Relaxed surfaces of SrMg3GeN4 (Cm)

Miller indices refer to the conventional cell with roughly a = 12.0 Å, b = 3.4 Å, c = 8.5 Å, beta = 134.8°. A slab's termination, or an adsorbate's site, needn't be the most stable one. Unless it was free, the lattice is the bulk crystal's, which may come from another functional.

A (10-1) slab (6 Ge, 18 Mg, 24 N and 6 Sr atoms), relaxed in r2SCAN with the first 20 atoms held:
54
Lattice="6.6991 0 0 0 8.4022 0 0 0 27.9848" pbc="T T F"
Sr 1.675 4.136 11.895
Sr 5.024 4.136 11.895
N 0 2.096 12.857
N 3.35 2.096 12.857
Mg 0 6.881 13.179
Mg 3.35 6.881 13.179
Mg 1.675 1.058 13.484
Mg 5.024 1.058 13.484
N 1.675 7.564 14.145
N 5.024 7.564 14.145
N 0 4.844 14.155
N 3.35 4.844 14.155
Ge 0 3.049 14.476
Ge 3.35 3.049 14.476
Mg 1.675 5.675 15.057
Mg 5.024 5.675 15.057
N 1.675 2.372 15.304
N 5.024 2.372 15.304
Sr 0 8.282 16.09
Sr 3.35 8.282 16.09
Sr 0 7.882 7.917
N 1.605 6.229 8.664
N 5.093 6.23 8.664
Mg 3.349 5.24 9.004
Mg 1.7 2.438 9.156
Mg 4.999 2.438 9.156
Mg 0 5.122 9.219
N 0 3.207 9.829
N 3.35 3.302 9.815
N 1.64 0.563 10.063
N 5.059 0.563 10.063
Ge 1.712 7.138 10.269
Ge 4.987 7.138 10.269
Mg 3.35 1.33 10.926
Mg 0 1.364 10.955
N 0 6.453 11.144
N 3.349 6.501 11.13
N 1.675 6.195 17.034
N 5.024 6.264 17.034
Mg 1.675 2.687 17.349
Mg 5.024 2.751 17.455
Mg 3.405 5.243 17.734
Mg 6.644 5.242 17.732
N 1.675 0.637 18.214
N 5.024 0.597 18.315
N 0.062 3.319 18.399
N 3.288 3.319 18.399
Ge 1.675 7.248 18.621
Ge 5.024 7.185 18.728
Mg 0.004 1.39 19.049
Mg 3.346 1.39 19.049
N 0.055 6.616 19.437
N 3.295 6.617 19.438
Sr 1.674 4.538 20.057

A (010) slab (7 Ge, 21 Mg, 28 N and 7 Sr atoms), relaxed in r2SCAN:
63
Lattice="8.3906 0 0 0.1111 8.4015 0 0 0 25.4487" pbc="T T F"
Mg 1.878 3.079 7.649
Mg 3.364 6.596 7.576
N 2.231 4.996 7.698
N 5.382 6.375 7.665
Mg 5.467 1.751 7.791
N 6.61 3.466 7.75
Ge 6.689 5.205 7.93
Sr 0.167 8.233 7.931
N 3.525 1.888 7.991
N 2.409 7.631 9.229
N 6.512 0.791 9.286
N 1.006 1.956 9.291
Sr 4.156 4.172 9.265
Ge 2.677 1.042 9.358
Mg 7.498 2.646 9.378
Mg 1.319 5.589 9.358
Mg 5.823 7.357 9.382
N 7.661 5.985 9.46
Mg 5.51 1.507 11.025
Mg 1.643 2.996 11.029
N 6.511 3.486 11.044
N 2.278 4.904 11.045
N 5.2 6.278 11.048
Mg 3.202 6.791 11.01
N 3.426 1.642 11.107
Ge 6.797 5.293 11.08
Sr 8.495 8.4 11.118
N 6.453 0.774 12.724
Ge 2.602 1.009 12.724
N 0.971 1.992 12.724
Mg 7.398 2.656 12.724
Sr 4.209 4.208 12.724
Mg 1.322 5.598 12.724
N 7.643 5.954 12.724
Mg 5.803 7.313 12.724
N 2.3 7.617 12.724
N 3.426 1.642 14.341
Sr 8.495 8.4 14.33
Mg 5.51 1.507 14.423
Mg 1.643 2.996 14.419
N 6.511 3.486 14.404
N 2.278 4.904 14.404
Ge 6.797 5.293 14.369
N 5.2 6.278 14.4
Mg 3.202 6.791 14.439
N 7.661 5.985 15.989
Ge 2.677 1.042 16.09
Mg 7.498 2.646 16.071
Mg 1.319 5.589 16.09
Mg 5.823 7.357 16.066
N 6.512 0.791 16.163
N 1.006 1.956 16.157
Sr 4.156 4.172 16.184
N 2.409 7.631 16.219
N 3.525 1.888 17.458
Ge 6.689 5.205 17.518
Sr 0.167 8.233 17.518
Mg 5.467 1.751 17.658
N 6.61 3.466 17.699
Mg 1.878 3.079 17.8
N 2.231 4.996 17.751
N 5.382 6.375 17.784
Mg 3.364 6.596 17.872

A (10-1) slab (3 Ge, 9 Mg, 12 N and 3 Sr atoms), relaxed in r2SCAN with the first 9 atoms held:
27
Lattice="3.3496 0 0 0 8.4022 0 0 0 27.0231" pbc="T T F"
N 1.675 6.352 11.895
Mg 1.675 2.736 12.217
Mg 0 5.314 12.522
N 1.675 0.699 13.193
N 0 3.419 13.184
Ge 1.675 7.305 13.514
Mg 0 1.53 14.095
N 0 6.628 14.342
Sr 1.675 4.136 15.128
N 0 1.879 7.847
Mg 1.675 0.853 7.995
Mg 0 6.433 8.135
N 1.675 7.359 8.773
Ge 0 2.94 9.312
N 0 4.74 9.332
Mg 1.675 5.57 10.015
N 1.675 2.226 10.209
Sr 0 0.016 10.728
N 0 2.075 16.097
Mg 0 6.847 16.435
Mg 1.675 1.045 16.606
N 0 4.831 17.428
N 1.675 7.565 17.511
Ge 0 3.018 17.73
Mg 1.675 5.61 18.3
N 1.675 2.285 18.504
Sr 0 0.288 19.132

A (001) slab (6 Ge, 18 Mg, 24 N and 6 Sr atoms), relaxed in r2SCAN with the first 28 atoms held:
54
Lattice="6.1309 0 0 1.83 6.4443 0 0 0 33.3288" pbc="T T F"
Mg 3.642 2.448 12.626
Mg 4.557 5.67 12.626
N 4.307 0.518 12.82
N 5.222 3.74 12.82
Sr 6.581 1.613 13.676
Sr 7.496 4.835 13.676
Mg 3.654 0.703 14.804
N 2.932 2.649 14.762
Mg 4.569 3.926 14.804
N 3.847 5.871 14.762
N 5.401 0.207 15.804
N 6.316 3.429 15.804
Ge 1.938 2.932 16.264
Ge 2.853 6.154 16.264
Mg 5.586 1.896 16.983
Mg 6.501 5.118 16.983
N 1.589 1.29 17.328
N 2.504 4.512 17.328
Mg 3.176 0.839 18.603
Mg 4.091 4.061 18.603
N 4.757 2.131 18.796
N 5.672 5.353 18.796
Sr 6.115 0.004 19.653
Sr 7.03 3.227 19.653
N 2.467 1.04 20.738
N 3.382 4.263 20.738
Mg 4.103 2.317 20.78
Mg 5.018 5.539 20.78
Sr 2.206 6.315 7.95
N 2.562 0.946 8.849
N 3.516 4.29 8.902
Mg 4.012 2.351 8.97
Mg 5.044 5.526 9.136
N 5.84 1.768 9.748
N 6.831 5.076 9.813
Ge 1.487 1.357 10.272
Ge 2.402 4.51 10.322
Mg 5.167 0.292 11.035
Mg 6.04 3.489 10.957
N 2.034 2.89 11.343
N 2.962 6.141 11.359
N 5.861 1.834 21.753
N 6.753 5.026 21.774
Ge 2.378 4.532 22.228
Ge 1.478 1.338 22.255
Mg 5.162 0.308 22.955
Mg 6.049 3.469 22.989
N 2.894 6.115 23.239
N 2.078 2.921 23.304
Mg 4.465 5.73 24.4
Mg 3.752 2.404 24.531
N 4.189 0.464 24.71
N 5.101 3.876 24.742
Sr 7.138 4.934 25.497

A (40-3) slab (4 Ge, 12 Mg, 16 N and 4 Sr atoms), relaxed in r2SCAN with the first 18 atoms held:
36
Lattice="3.3496 0 0 -1.6748 13.3357 0 0 0 24.7323" pbc="T T F"
Mg 0 4.806 10.343
Ge 0 0.76 10.368
N 0 2.565 10.629
Sr 1.675 10.579 10.904
N 0 13.192 10.942
N 0 8.34 11.175
Mg 1.675 7.157 11.443
N 1.675 5.15 11.475
Mg 1.675 3.07 11.746
Ge 0 8.735 13.011
Mg 0 12.781 12.986
N 0 10.54 13.272
Sr 0 5.219 13.547
N 1.675 7.832 13.585
N 1.675 2.98 13.818
Mg 0 1.797 14.086
N 1.675 13.125 14.118
Mg 1.675 11.046 14.389
Mg 1.675 9.881 7.702
Ge 1.675 6.001 8.018
N 0 5.046 8.174
N 1.675 7.773 8.16
Sr 1.675 2.522 8.437
N 0 0.508 8.497
N 0 10.485 8.612
Mg 0 12.585 8.614
Mg 0 8.356 9.16
Mg 1.675 7.677 15.646
Ge 1.675 3.302 15.728
N 1.675 5.149 15.924
N 0 2.388 16.179
Sr 0 13.153 16.215
N 1.675 11.048 16.478
N 0 7.857 16.679
Mg 0 5.833 16.849
Mg 0 9.883 16.92
